Relaxed surfaces of TaNb4C5 (Immm)

Miller indices refer to the conventional cell with roughly a = 3.2 Å, b = 4.5 Å, c = 16.0 Å. A slab's termination, or an adsorbate's site, needn't be the most stable one. Unless it was free, the lattice is the bulk crystal's, which may come from another functional.

A (105) slab with C3Nb4Ta beyond the crystal's formula (C48Nb40Ta10), relaxed in r2SCAN:
98
Lattice="8.9576 0 0 -2.2394 11.1936 0 0 0 23.8838" pbc="T T F"
C 2.24 0.004 7.414
C 6.717 0.002 7.397
C 0.035 2.252 7.363
C 4.441 2.259 7.371
C 6.717 4.476 7.42
C 0.036 6.684 7.362
C 4.445 6.691 7.356
C 2.239 8.966 7.457
C 6.719 8.973 7.457
Ta 8.928 0.005 7.61
Nb 2.241 2.088 7.578
Nb 6.717 2.19 7.596
Nb -0.147 4.481 7.591
Nb 4.625 4.481 7.59
Nb 6.719 6.77 7.605
Nb 2.237 6.871 7.589
Nb -0.03 8.975 7.608
Nb 4.507 8.961 7.606
Ta 2.27 11.184 7.614
Nb 2.232 0.023 9.731
Nb 6.725 0.006 9.739
C 2.241 2.247 9.686
C 6.718 2.241 9.695
Nb 0.024 2.264 9.693
Nb 4.456 2.263 9.701
C -0.009 4.481 9.689
C 4.488 4.478 9.688
Nb 6.717 4.483 9.728
Nb 0.031 6.695 9.688
C 2.237 6.741 9.709
Nb 4.447 6.7 9.684
C 6.719 6.743 9.708
Ta 2.242 8.947 9.731
C -0.005 8.961 9.705
C 4.483 8.958 9.707
C 2.244 11.184 9.689
C 6.716 11.183 9.689
Nb 2.24 4.489 9.765
Ta 6.716 8.958 9.756
Nb 4.478 0.014 11.947
C -0.001 2.239 11.929
Nb 2.24 2.227 11.933
C 4.48 2.235 11.927
Nb 6.719 2.235 11.937
Nb -0.008 4.482 11.919
C 2.239 4.5 11.915
Nb 4.487 4.484 11.923
C 6.718 4.495 11.947
C 0 6.721 11.942
Ta 2.24 6.729 11.937
C 4.479 6.721 11.942
Ta 6.717 6.714 11.947
C 2.24 8.948 11.937
Nb 0 0.022 11.951
C 2.241 0.01 11.955
C 6.717 0.014 11.957
C 6.719 8.943 11.969
Nb 0.008 8.961 11.965
Nb 4.471 8.959 11.961
Nb 4.472 2.243 14.145
Ta 2.241 4.485 14.128
Nb 6.717 8.954 14.119
C 4.479 0.008 14.189
C 8.956 0.002 14.198
Nb 0.007 2.226 14.153
C 2.242 2.26 14.195
C 6.713 2.259 14.195
C 0.005 4.482 14.179
C 4.475 4.484 14.177
Ta 6.716 4.496 14.153
Nb -0.031 6.748 14.196
C 2.239 6.699 14.176
Nb 4.51 6.743 14.2
C 6.72 6.702 14.175
C 0.009 8.962 14.194
Nb 2.241 8.96 14.156
C 4.469 8.965 14.196
Nb -0.024 11.179 14.19
Nb 4.502 11.179 14.183
Nb 4.48 0.059 16.288
Nb -0.002 0.161 16.306
Ta 2.27 2.244 16.273
Ta 6.688 2.258 16.27
Nb 0.03 4.468 16.276
Nb 4.45 4.482 16.278
Nb 6.72 6.571 16.295
Nb 2.239 6.673 16.279
Nb 0.147 8.961 16.292
Nb 4.333 8.962 16.294
C 2.238 4.47 16.426
C 6.719 4.476 16.427
C -0.001 2.245 16.47
C 4.481 2.247 16.486
C -0.036 6.759 16.522
C 4.513 6.752 16.528
C 2.241 8.966 16.464
C -0.035 11.19 16.52
C 4.517 11.184 16.512

A (105) slab with CNb4Ta beyond the crystal's formula (C46Nb40Ta10), relaxed in r2SCAN:
96
Lattice="8.9576 0 0 -2.2394 11.1936 0 0 0 23.8838" pbc="T T F"
C 2.245 0.004 7.399
C 0.047 2.248 7.372
C 4.433 2.248 7.375
C 6.717 4.467 7.425
C 0.031 6.678 7.355
C 4.448 6.678 7.352
C 4.474 11.19 7.407
C 2.242 8.959 7.46
C 6.719 8.967 7.455
Ta 8.942 0.008 7.618
Nb 2.246 2.075 7.577
Nb 6.714 2.185 7.586
Nb -0.137 4.466 7.6
Nb 4.614 4.465 7.602
Nb 6.72 6.758 7.602
Nb 2.236 6.872 7.583
Nb -0.031 8.963 7.602
Nb 4.509 8.952 7.603
Ta 2.262 11.192 7.615
Nb 2.248 0.017 9.742
Nb 6.715 0.007 9.749
C 6.719 2.237 9.687
Nb -0.018 2.268 9.717
Nb 4.494 2.253 9.717
C -0.006 4.466 9.695
C 4.481 4.459 9.699
Nb 6.715 4.48 9.741
Nb 0.05 6.671 9.688
C 2.24 6.728 9.717
Nb 4.429 6.668 9.675
C 6.715 6.746 9.701
C -0.004 8.975 9.694
Ta 2.228 8.958 9.738
C 4.484 8.951 9.695
C 2.249 11.176 9.689
C 6.709 11.181 9.673
Nb 2.243 4.52 9.758
Ta 6.732 8.963 9.754
Nb 0.023 0.029 11.807
Nb 4.459 0.034 11.921
C -0.003 2.238 11.93
C 4.481 2.24 11.926
Nb 0.021 4.47 11.904
C 2.241 4.492 11.91
Nb 4.459 4.471 11.899
C 6.715 4.503 11.95
C 0 6.721 11.942
Ta 2.249 6.721 11.943
C 4.479 6.721 11.942
Ta 6.709 6.722 11.941
C 2.242 8.939 11.934
C 2.243 0.011 11.954
C 6.716 0.009 11.958
Nb 6.739 2.215 11.963
Nb -0.021 8.973 11.98
Nb 4.498 8.972 11.985
C 6.717 8.951 11.974
Nb 2.216 2.22 12.077
Nb -0.009 2.232 14.141
Nb 4.482 2.242 14.135
Ta 2.226 4.48 14.13
Ta 6.73 4.485 14.146
Nb 6.715 8.922 14.126
Nb 2.243 8.963 14.143
C 4.478 0.012 14.197
C 2.249 2.262 14.211
C 6.709 2.267 14.194
C 0.004 4.468 14.19
C 4.474 4.492 14.188
C 2.242 6.697 14.183
C 6.718 6.715 14.167
Nb -0.05 6.772 14.196
Nb 4.528 6.774 14.208
C 0.006 8.976 14.189
C 4.477 8.983 14.185
Nb 0.018 11.175 14.166
Nb 4.464 11.189 14.167
Nb 4.483 0.065 16.298
Nb -0.006 0.174 16.307
Ta 2.255 2.241 16.266
Ta 6.696 2.251 16.269
Nb 0.031 4.48 16.282
Nb 4.449 4.491 16.281
Nb 6.722 6.571 16.301
Nb 2.238 6.684 16.282
Nb 0.137 8.977 16.284
Nb 4.344 8.977 16.282
C 2.239 4.476 16.429
C 6.716 4.484 16.424
C 2.192 0.001 16.511
C 6.764 0.002 16.509
C -0.005 2.245 16.485
C 4.484 2.253 16.477
C -0.031 6.765 16.529
C 4.51 6.765 16.532
C 2.24 8.976 16.458
